Relaxed surfaces of RbReBa3V2O12 (P-3m1)

Miller indices refer to the conventional cell with roughly a = 5.8 Å, c = 21.9 Å. A slab's termination, or an adsorbate's site, needn't be the most stable one. Unless it was free, the lattice is the bulk crystal's, which may come from another functional.

A (0001) slab (6 Ba, 24 O, 2 Rb, 2 Re and 4 V atoms), relaxed in r2SCAN:
38
Lattice="5.8468 0 0 -2.9234 5.0635 0 0 0 37.7804" pbc="T T F"
O 0 3.376 8.028
Re 0 3.376 9.729
O 0 1.742 10.32
O -1.415 4.193 10.32
O 1.415 4.193 10.32
Rb 2.923 1.688 11.009
Ba 0 0 12.665
O -1.393 2.571 13.218
O 1.393 2.571 13.218
O 0 4.984 13.218
V 0 3.376 13.808
O 0 0 15.218
Ba 2.923 1.688 15.339
O 0 3.376 15.508
V 0 0 16.92
O 1.401 0.809 17.492
O 4.445 0.809 17.492
O 2.923 3.445 17.492
Ba 0 3.376 18.087
Ba 2.923 1.688 19.693
O 0 1.618 20.289
O -1.522 4.254 20.289
O 1.522 4.254 20.289
V 0 0 20.86
O 2.923 1.688 22.272
Ba 0 3.376 22.441
O 0 0 22.562
V 2.923 1.688 23.972
O 2.923 0.079 24.562
O 1.53 2.492 24.562
O 4.316 2.492 24.562
Ba 0 0 25.115
Rb 0 3.376 26.771
O 1.508 0.871 27.46
O 4.338 0.871 27.46
O 2.923 3.322 27.46
Re 2.923 1.688 28.051
O 2.923 1.688 29.752

A (11-20) slab (24 Ba, 96 O, 8 Rb, 8 Re and 16 V atoms), relaxed in r2SCAN with the first 64 atoms held:
152
Lattice="10.127 0 0 0 21.6292 0 0 0 27.4755" pbc="T T F"
O 1.688 0.126 12.276
Re 8.439 1.597 12.276
O 6.819 2.206 12.276
Rb 1.688 2.939 12.276
Ba 5.063 4.588 12.276
O 10.047 5.147 12.276
V 8.439 5.737 12.276
O 5.063 7.138 12.276
Ba 1.688 7.262 12.276
O 8.439 7.436 12.276
V 5.063 8.842 12.276
O 3.446 9.414 12.276
Ba 8.439 10.013 12.276
Ba 1.688 11.616 12.276
O 6.681 12.215 12.276
V 5.063 12.788 12.276
O 1.688 14.193 12.276
Ba 8.439 14.367 12.276
O 5.063 14.491 12.276
V 1.688 15.893 12.276
O 0.08 16.482 12.276
Ba 5.063 17.041 12.276
Rb 8.439 18.69 12.276
O 3.307 19.423 12.276
Re 1.688 20.033 12.276
O 8.439 21.504 12.276
O 9.249 2.206 13.679
O 7.635 5.147 13.668
O 5.872 9.414 13.677
O 4.255 12.215 13.677
O 2.492 16.482 13.668
O 0.878 19.423 13.679
O 4.185 2.206 13.797
O 2.572 5.147 13.807
O 0.809 9.414 13.799
O 9.318 12.215 13.799
O 7.555 16.482 13.807
O 5.941 19.423 13.797
O 6.751 0.126 15.199
Re 3.376 1.597 15.199
O 1.756 2.206 15.199
Rb 6.751 2.939 15.199
Ba 0 4.588 15.199
O 4.983 5.147 15.199
V 3.376 5.737 15.199
O 0 7.138 15.199
Ba 6.751 7.262 15.199
O 3.376 7.436 15.199
V 0 8.842 15.199
O 8.509 9.414 15.199
Ba 3.376 10.013 15.199
Ba 6.751 11.616 15.199
O 1.618 12.215 15.199
V 0 12.788 15.199
O 6.751 14.193 15.199
Ba 3.376 14.367 15.199
O 0 14.491 15.199
V 6.751 15.893 15.199
O 5.144 16.482 15.199
Ba 0 17.041 15.199
Rb 3.376 18.69 15.199
O 8.371 19.423 15.199
Re 6.751 20.033 15.199
O 3.376 21.504 15.199
O 4.274 1.874 7.9
O 5.853 19.755 7.9
O 2.587 5.261 8.072
O 0.819 9.151 8.071
O 9.308 12.478 8.071
O 7.54 16.368 8.072
Rb 6.716 2.897 9.116
Rb 3.411 18.732 9.116
O 1.752 2.237 9.184
O 3.946 7.501 9.208
O 6.18 14.128 9.208
O 8.375 19.392 9.184
Re 3.342 1.544 9.302
V 3.591 5.814 9.288
V 9.958 8.724 9.331
Ba 2.975 9.855 9.347
Ba 7.152 11.774 9.347
V 0.169 12.905 9.331
V 6.536 15.815 9.288
Re 6.785 20.085 9.302
Ba 0.469 4.698 9.439
O 5.118 5.057 9.441
O 9.657 7.027 9.369
O 8.39 9.458 9.398
O 1.737 12.172 9.398
O 0.47 14.602 9.369
O 5.009 16.572 9.441
Ba 9.658 16.931 9.439
O 6.907 0.165 9.51
O 3.22 21.464 9.51
Ba 6.749 7.264 9.683
Ba 3.378 14.365 9.683
O 4.142 2.26 10.667
O 2.675 5.392 10.723
O 0.737 9.247 10.74
O 9.39 12.382 10.74
O 7.452 16.237 10.723
O 5.985 19.369 10.667
O 9.252 2.209 10.87
O 7.612 5.128 10.905
O 5.898 9.424 10.895
O 4.229 12.205 10.895
O 2.515 16.501 10.905
O 0.875 19.421 10.87
O 4.189 2.209 16.606
O 2.548 5.128 16.57
O 0.834 9.424 16.581
O 9.293 12.205 16.581
O 7.579 16.501 16.57
O 5.938 19.421 16.606
O 5.8 9.247 16.735
O 4.327 12.382 16.735
O 9.205 2.26 16.808
O 7.738 5.392 16.753
O 2.389 16.237 16.753
O 0.922 19.369 16.808
Ba 1.685 7.264 17.793
Ba 8.442 14.365 17.793
O 1.843 0.165 17.966
Ba 5.533 4.698 18.036
O 0.055 5.057 18.035
O 10.072 16.572 18.035
Ba 4.594 16.931 18.036
O 8.284 21.464 17.966
O 4.594 7.027 18.106
V 4.895 8.724 18.144
O 3.327 9.458 18.077
Ba 8.038 9.855 18.128
Ba 2.089 11.774 18.128
O 6.8 12.172 18.077
V 5.232 12.905 18.144
O 5.533 14.602 18.106
Re 8.406 1.544 18.174
V 8.655 5.814 18.187
V 1.472 15.815 18.187
Re 1.721 20.085 18.174
O 6.816 2.237 18.292
O 9.01 7.501 18.267
O 1.117 14.128 18.267
O 3.311 19.392 18.292
Rb 1.653 2.897 18.36
Rb 8.474 18.732 18.36
O 7.651 5.261 19.403
O 5.883 9.151 19.404
O 4.244 12.478 19.404
O 2.476 16.368 19.403
O 9.338 1.874 19.576
O 0.789 19.755 19.576

A (11-21) slab (24 Ba, 96 O, 8 Rb, 8 Re and 16 V atoms), relaxed in r2SCAN with the first 75 atoms held:
152
Lattice="10.127 0 0 5.0635 21.8258 0 0 0 29.8642" pbc="T T F"
O 8.371 18.465 12.237
O 10.936 8.358 12.285
Re 6.751 19.069 12.319
O 5.872 8.342 12.405
O 13.503 20.527 12.516
O 6.751 20.776 12.549
Re 8.439 0.407 12.746
O 9.318 11.134 12.66
O 6.819 1.012 12.828
O 4.255 11.118 12.78
Rb 1.688 1.738 12.926
Ba 5.063 3.372 13.147
O 10.047 3.926 13.222
O 7.555 15.364 13.223
V 8.439 4.51 13.301
O 12.619 15.346 13.361
O 5.063 5.899 13.489
Ba 1.688 6.022 13.505
O 8.439 6.195 13.529
O 5.941 18.277 13.627
V 5.063 7.587 13.717
O 11.005 18.261 13.744
O 3.446 8.155 13.794
Ba 8.439 8.748 13.874
Ba 11.815 10.337 14.089
O 9.249 0.824 14.218
O 6.681 10.93 14.169
V 5.063 11.498 14.245
O 4.185 0.808 14.335
O 11.815 12.89 14.434
Ba 8.439 13.063 14.457
O 5.063 13.186 14.474
O 7.635 3.739 14.602
O 2.572 3.721 14.739
V 11.815 14.575 14.661
O 10.207 15.159 14.74
Ba 5.063 15.713 14.815
Rb 8.439 17.347 15.036
O 13.434 18.073 15.134
O 5.872 7.967 15.182
Re 11.815 18.677 15.216
O 10.936 7.951 15.302
O 8.439 20.135 15.413
O 11.815 20.384 15.446
Re 3.376 0.016 15.644
O 4.255 10.743 15.557
O 1.756 0.62 15.725
O 9.318 10.726 15.677
Rb 6.751 1.347 15.823
Ba 10.127 2.981 16.044
O 4.983 3.534 16.119
O 12.619 14.973 16.12
V 3.376 4.119 16.198
O 7.555 14.954 16.258
O 10.127 5.508 16.386
Ba 6.751 5.631 16.402
O 3.376 5.803 16.426
O 11.005 17.885 16.524
V 10.127 7.196 16.614
O 5.941 17.869 16.641
O 8.509 7.763 16.691
Ba 3.376 8.356 16.771
Ba 6.751 9.946 16.986
O 4.185 0.432 17.115
O 11.745 10.539 17.066
V 10.127 11.106 17.142
O 9.249 0.417 17.232
O 6.751 12.499 17.331
Ba 3.376 12.671 17.354
O 10.127 12.794 17.371
O 2.572 3.348 17.499
O 7.635 3.329 17.636
V 6.751 14.183 17.558
O 5.144 14.768 17.637
Ba 10.127 15.321 17.712
O 10.067 18.87 7.863
O 12.84 18.753 8.35
O 4.098 1.006 8.404
Rb 7.527 17.896 8.768
Re 11.308 19.089 9.041
O 2.599 4.56 9.086
O 10.996 8.45 9.617
O 11.307 20.713 9.631
O 8.007 20.637 9.732
Re 3.177 0.522 9.769
O 1.641 1.339 9.783
Rb 6.52 1.818 9.809
O 9.299 11.738 10.055
O 11.047 17.945 10.346
Ba 10.606 3.831 10.364
O 5.129 4.154 10.408
V 3.609 4.945 10.36
O 3.97 6.63 10.504
O 7.586 15.744 10.556
O 9.854 6.188 10.781
V 10.032 7.899 10.847
Ba 6.753 6.353 10.945
O 8.42 8.536 10.949
O 5.887 18.697 10.871
Ba 3.031 8.996 10.97
O 4.041 1.022 11.193
Ba 7.139 10.848 11.212
O 11.858 11.298 11.342
O 9.228 1.191 11.415
V 10.248 11.952 11.398
O 6.474 13.298 11.573
O 2.702 4.341 11.734
O 10.452 13.616 11.768
V 6.665 14.996 11.767
O 7.614 4.089 11.861
Ba 3.391 13.409 11.92
Rb 13.505 17.78 11.899
O 5.074 15.594 11.981
Ba 9.852 16.078 12.023
Rb 13.434 16.961 17.935
O 10.953 7.58 18.066
O 8.319 17.573 18.102
O 13.382 19.703 18.112
O 5.773 7.385 18.183
Re 6.707 18.191 18.165
O 6.762 19.89 18.437
O 9.313 10.361 18.452
Re 13.49 21.382 18.501
O 4.366 10.516 18.617
O 6.833 0.222 18.676
Rb 1.628 0.859 18.911
Ba 5.438 2.664 18.857
O 10.131 3.052 18.889
Ba 1.647 5.278 18.957
O 7.564 14.579 18.996
V 8.556 3.714 19.082
O 12.628 14.446 19.075
O 8.803 5.412 19.241
O 4.563 4.999 19.253
O 5.785 17.423 19.424
V 4.868 6.676 19.513
O 3.303 7.42 19.545
Ba 8.013 7.798 19.65
Ba 12.257 9.763 19.925
O 6.844 10.117 19.908
Ba 8.536 12.398 19.945
O 14.393 21.562 19.949
V 5.284 10.839 20.08
O 7.584 3.069 20.275
O 11.426 12.142 20.311
O 5.595 12.524 20.285
O 10.194 14.571 20.336
V 11.727 13.845 20.451
Ba 4.81 14.843 20.458
O 5.855 6.937 20.818
O 4.301 10.239 21.272
O 12.73 14.299 21.721

A (11-22) slab (24 Ba, 96 O, 8 Rb, 8 Re and 16 V atoms), relaxed in r2SCAN with the first 76 atoms held:
152
Lattice="10.127 0 0 0 22.4055 0 0 0 30.0127" pbc="T T F"
V 8.439 4.775 12.27
O 5.144 15.911 12.252
Ba 0 16.45 12.398
O 9.318 11.426 12.491
O 5.063 6.128 12.636
O 4.255 11.395 12.608
O 9.249 1.001 12.703
Ba 1.688 6.248 12.668
O 8.439 6.416 12.714
O 4.185 0.97 12.817
Rb 3.376 18.042 12.828
O 8.371 18.75 13.02
V 5.063 7.772 13.08
O 3.446 8.325 13.23
Re 6.751 19.339 13.179
Ba 8.439 8.903 13.386
O 7.635 3.842 13.46
O 2.572 3.806 13.594
O 7.555 15.548 13.596
O 3.376 20.758 13.562
O 6.751 21.001 13.628
O 2.492 15.512 13.73
Ba 1.688 10.451 13.805
Re 3.376 0.015 14.012
O 6.681 11.029 13.961
V 5.063 11.582 14.11
O 1.756 0.604 14.171
Rb 6.751 1.312 14.362
O 5.941 18.384 14.374
O 1.688 12.938 14.477
Ba 8.439 13.106 14.522
O 0.878 18.353 14.488
O 5.872 7.959 14.582
O 5.063 13.226 14.555
O 0.809 7.928 14.7
Ba 0 2.904 14.793
O 4.983 3.443 14.938
V 1.688 14.579 14.92
V 3.376 4.012 15.092
O 0.08 15.149 15.074
Ba 5.063 15.688 15.22
O 4.255 10.663 15.313
O 9.318 10.632 15.43
O 4.185 0.238 15.525
O 0 5.365 15.458
Ba 6.751 5.485 15.49
O 3.376 5.653 15.536
O 9.249 0.207 15.639
Rb 8.439 17.279 15.65
O 3.307 17.987 15.842
V 0 7.009 15.903
Re 1.688 18.576 16.001
O 8.509 7.562 16.052
Ba 3.376 8.14 16.208
O 2.572 3.079 16.282
O 7.635 3.043 16.416
O 2.492 14.785 16.418
O 8.439 19.996 16.385
O 1.688 20.238 16.45
Ba 6.751 9.688 16.627
O 7.555 14.749 16.552
O 1.618 10.266 16.783
Re 8.439 21.658 16.834
V 0 10.819 16.932
O 6.819 22.247 16.993
Rb 1.688 0.549 17.184
O 0.878 17.621 17.196
O 6.751 12.175 17.299
Ba 3.376 12.343 17.344
O 5.941 17.59 17.31
O 0.809 7.197 17.404
O 0 12.463 17.377
O 5.872 7.165 17.522
Ba 5.063 2.141 17.615
V 6.751 13.816 17.743
O 10.047 2.68 17.76
O 2.428 5.189 8.126
O 0.057 19.871 8.832
O 0.745 9.125 9.065
O 2.841 19.719 9.137
Ba 0.24 4.451 9.319
O 4.991 4.754 9.425
V 3.441 5.462 9.439
Rb 7.677 18.684 9.59
O 9.569 6.733 9.756
O 3.72 7.13 9.826
O 9.393 1.681 9.973
O 9.335 12.339 9.976
Re 1.357 19.933 9.963
Ba 6.644 6.858 10.122
V 9.885 8.379 10.17
O 8.325 9.074 10.411
Ba 2.893 9.443 10.474
O 2.568 4.657 10.722
O 8.34 21.557 10.74
O 7.605 4.565 10.802
O 1.384 21.461 10.773
Ba 7.128 11.323 11.012
O 7.759 16.279 11.004
O 1.159 18.604 11.1
Re 8.464 0.812 11.162
O 1.726 11.698 11.224
O 6.869 1.468 11.291
V 0.136 12.388 11.342
Rb 1.746 1.949 11.496
O 0.678 8.514 11.662
O 6.623 13.708 11.69
O 5.902 19.178 11.684
Ba 5.149 3.659 11.868
O 5.877 8.679 11.874
O 0.412 14.006 11.877
Ba 3.423 13.769 12.041
O 10.051 4.191 12.095
V 6.77 15.381 12.066
V 8.42 3.21 17.947
O 5.139 14.4 17.917
Ba 1.64 4.823 17.972
O 4.652 4.585 18.135
O 9.314 9.912 18.138
Ba 10.041 14.933 18.144
O 8.568 4.883 18.323
O 9.288 21.819 18.329
O 4.385 10.077 18.351
Rb 3.317 16.642 18.517
V 4.927 6.203 18.671
O 8.321 17.124 18.722
O 3.337 6.893 18.789
Re 6.726 17.779 18.851
O 3.904 22.392 18.912
O 7.432 2.312 19.009
Ba 8.062 7.268 19.001
O 7.585 14.026 19.211
O 3.679 19.535 19.24
O 2.495 13.934 19.291
O 6.851 19.44 19.273
Ba 2.17 9.148 19.539
O 6.866 9.517 19.601
V 5.305 10.213 19.842
Ba 8.547 11.733 19.891
O 5.855 6.252 20.037
O 5.797 16.91 20.04
Re 3.706 21.063 20.05
O 1.343 11.461 20.187
O 5.621 11.858 20.257
Rb 7.514 22.313 20.422
V 1.623 13.129 20.574
O 0.072 13.837 20.588
Ba 4.823 14.14 20.693
O 4.318 9.467 20.948
O 2.223 21.278 20.876
O 5.006 21.125 21.18
O 2.636 13.403 21.887

A (11-21) slab (24 Ba, 96 O, 8 Rb, 8 Re and 16 V atoms), relaxed in r2SCAN with the first 72 atoms held:
152
Lattice="10.127 0 0 5.0635 21.8258 0 0 0 29.6772" pbc="T T F"
Re 8.439 1.191 12.155
O 6.819 1.795 12.237
O 4.255 11.901 12.189
Rb 1.688 2.521 12.335
Ba 5.063 4.155 12.556
O 10.047 4.709 12.631
O 7.555 16.147 12.632
V 8.439 5.293 12.71
O 12.619 16.129 12.769
O 5.063 6.682 12.898
Ba 1.688 6.805 12.914
O 8.439 6.978 12.938
O 5.941 19.06 13.036
V 5.063 8.37 13.126
O 3.446 8.938 13.202
O 11.005 19.044 13.153
Ba 8.439 9.531 13.283
Ba 11.815 11.12 13.497
O 9.249 1.607 13.627
O 6.681 11.713 13.578
O 4.185 1.591 13.744
V 5.063 12.281 13.654
O 11.815 13.673 13.843
Ba 8.439 13.846 13.866
O 5.063 13.969 13.883
O 7.635 4.522 14.011
O 2.572 4.504 14.148
V 11.815 15.358 14.07
O 10.207 15.942 14.149
Ba 5.063 16.496 14.224
Rb 8.439 18.13 14.445
O 13.434 18.856 14.543
O 5.872 8.75 14.591
Re 11.815 19.461 14.625
O 10.936 8.734 14.711
O 8.439 20.918 14.822
O 11.815 21.167 14.855
O 4.255 11.526 14.966
Re 3.376 0.799 15.052
O 1.756 1.403 15.134
O 9.318 11.51 15.086
Rb 6.751 2.13 15.232
Ba 10.127 3.764 15.453
O 4.983 4.317 15.528
O 12.619 15.756 15.529
V 3.376 4.902 15.607
O 7.555 15.737 15.667
O 10.127 6.291 15.795
Ba 6.751 6.414 15.811
O 3.376 6.586 15.835
O 11.005 18.668 15.933
V 10.127 7.979 16.023
O 8.509 8.546 16.1
O 5.941 18.653 16.05
Ba 3.376 9.139 16.18
Ba 6.751 10.729 16.395
O 4.185 1.215 16.524
O 11.745 11.322 16.475
O 9.249 1.2 16.641
V 10.127 11.889 16.551
O 6.751 13.282 16.74
Ba 3.376 13.454 16.763
O 10.127 13.577 16.78
O 2.572 4.131 16.908
O 7.635 4.112 17.045
V 6.751 14.966 16.967
O 5.144 15.551 17.046
Ba 10.127 16.104 17.121
Rb 13.503 17.738 17.342
O 8.371 18.465 17.44
O 10.936 8.358 17.488
Re 6.751 19.069 17.522
O 4.333 1.81 7.907
O 2.606 5.412 8.465
O 10.964 9.241 9.005
O 1.775 2.234 9.17
Re 3.334 1.462 9.268
Rb 6.656 2.872 9.254
O 8.206 21.594 9.403
O 9.343 12.553 9.451
Ba 10.633 4.646 9.743
V 3.615 5.785 9.743
O 5.139 5.004 9.779
O 3.98 7.464 9.891
O 9.683 6.959 10.013
O 7.605 16.389 9.99
V 9.977 8.649 10.197
Ba 6.766 7.16 10.347
O 5.823 19.722 10.336
O 8.408 9.364 10.362
Ba 2.993 9.779 10.368
Ba 7.195 11.684 10.615
O 4.157 2.069 10.681
O 11.896 12.081 10.723
O 9.225 1.959 10.81
V 10.326 12.816 10.759
O 6.404 14.048 11.042
O 10.616 14.491 11.026
O 2.698 5.178 11.11
V 6.64 15.75 11.189
O 7.607 4.867 11.271
Ba 3.419 14.208 11.312
O 5.059 16.399 11.377
Ba 9.739 16.847 11.403
Rb 13.565 18.574 11.351
O 8.345 19.268 11.617
O 10.88 8.984 11.663
O 5.9 9.131 11.837
Re 6.747 19.935 11.766
O 13.469 21.311 11.93
O 9.423 12.093 12.084
O 6.802 21.611 12.186
O 13.452 20.474 17.491
O 5.767 8.167 17.593
O 6.785 20.774 17.748
O 9.29 11.128 17.841
Re 8.443 0.324 17.911
O 4.31 11.276 18.014
O 6.846 0.992 18.06
Rb 1.625 1.686 18.327
Ba 5.452 3.413 18.275
O 10.132 3.861 18.3
Ba 1.644 6.051 18.365
O 7.583 15.393 18.406
V 8.551 4.51 18.489
O 8.786 6.212 18.635
O 12.492 15.082 18.567
O 4.574 5.769 18.652
V 4.864 7.444 18.918
O 5.965 18.3 18.867
O 3.294 8.179 18.954
O 11.034 18.191 18.996
Ba 7.995 8.576 19.062
O 9.367 0.537 19.341
Ba 12.198 10.481 19.309
O 6.783 10.896 19.315
Ba 8.425 13.1 19.33
V 5.213 11.61 19.48
O 7.585 3.871 19.687
O 5.508 13.3 19.664
O 11.211 12.795 19.786
V 11.575 14.474 19.934
O 10.051 15.256 19.899
Ba 4.558 15.614 19.934
O 5.848 7.707 20.227
O 12.048 20.492 20.274
Rb 8.534 17.388 20.423
Re 11.856 18.798 20.409
O 13.416 18.026 20.507
O 4.226 11.019 20.672
O 12.585 14.847 21.212
O 10.857 18.449 21.77

A (01-12) slab (18 Ba, 72 O, 6 Rb, 6 Re and 12 V atoms), relaxed in r2SCAN:
114
Lattice="5.8468 0 0 0 23.8826 0 0 0 29.2911" pbc="T T F"
O 2.923 20.554 7.525
O 2.923 4.907 7.907
O 2.923 12.675 7.926
Rb 0 19.345 7.966
O 2.923 23.243 8.352
Ba 0 4.338 8.455
Ba 0 11.944 8.523
O 2.923 7.601 8.66
O 2.923 15.35 8.712
Re 2.923 21.619 8.893
V 2.923 6.031 9.183
V 2.923 13.766 9.215
O 1.491 2.454 9.768
O 4.355 2.454 9.768
O 1.507 21.317 9.854
O 4.34 21.317 9.854
O 1.46 18.115 9.997
O 4.387 18.115 9.997
O 1.473 5.741 10.13
O 4.374 5.741 10.13
O 1.448 10.352 10.079
O 4.399 10.352 10.079
O 1.468 13.499 10.174
O 4.379 13.499 10.174
Ba 0 15.845 10.253
Ba 0 8.066 10.403
Re 2.923 2.206 10.711
V 2.923 10.142 10.944
V 2.923 17.923 10.869
O 2.923 0.628 11.391
O 2.923 8.592 11.671
O 2.923 16.436 11.719
Ba 0 19.667 11.764
O 2.923 3.377 11.989
Rb 0 4.073 11.998
Ba 0 11.885 12.047
O 2.923 19.169 12.048
O 2.923 11.31 12.198
O 0 22.592 12.434
O 0 14.626 12.604
Rb 2.923 21.905 12.573
O 0 6.77 12.712
Ba 2.923 14.065 12.745
Ba 2.923 6.311 12.833
O 0 1.492 12.95
O 0 17.377 13.026
O 0 9.506 13.096
Re 0 23.81 13.663
V 0 15.862 13.796
V 0 8.011 13.906
O 1.406 20.336 14.433
O 4.441 20.336 14.433
O 1.399 12.469 14.519
O 4.447 12.469 14.519
Ba 2.923 18.014 14.511
O 1.406 4.562 14.636
O 4.441 4.562 14.636
O 1.406 23.614 14.655
O 4.441 23.614 14.655
Ba 2.923 10.163 14.78
O 1.399 15.708 14.772
O 4.447 15.708 14.772
O 1.406 7.841 14.858
O 4.441 7.841 14.858
V 0 20.166 15.385
V 0 12.315 15.495
Re 0 4.367 15.628
O 0 18.671 16.195
O 0 2.802 16.341
O 0 10.799 16.265
Ba 2.923 14.112 16.546
Ba 2.923 21.866 16.458
O 0 21.407 16.58
Rb 2.923 6.272 16.718
O 0 13.551 16.687
O 0 5.585 16.857
O 2.923 16.866 17.093
O 2.923 9.008 17.243
Ba 0 16.292 17.244
Rb 0 0.221 17.293
O 2.923 0.917 17.302
Ba 0 8.509 17.527
O 2.923 11.741 17.572
O 2.923 19.585 17.62
O 2.923 3.666 17.9
V 2.923 18.034 18.347
V 2.923 10.254 18.422
Re 2.923 2.088 18.58
Ba 0 20.111 18.888
Ba 0 12.332 19.038
O 1.468 14.678 19.117
O 4.379 14.678 19.117
O 1.448 17.824 19.212
O 4.399 17.824 19.212
O 1.473 22.436 19.161
O 4.374 22.436 19.161
O 1.46 10.062 19.294
O 4.387 10.062 19.294
O 1.507 6.86 19.437
O 4.34 6.86 19.437
O 1.491 1.841 19.523
O 4.355 1.841 19.523
V 2.923 14.411 20.076
V 2.923 22.145 20.108
Re 2.923 6.558 20.398
O 2.923 12.827 20.58
O 2.923 20.576 20.631
Ba 0 16.232 20.768
Ba 0 23.838 20.836
O 2.923 4.933 20.939
Rb 0 8.832 21.325
O 2.923 15.502 21.365
O 2.923 23.27 21.385
O 2.923 7.622 21.766
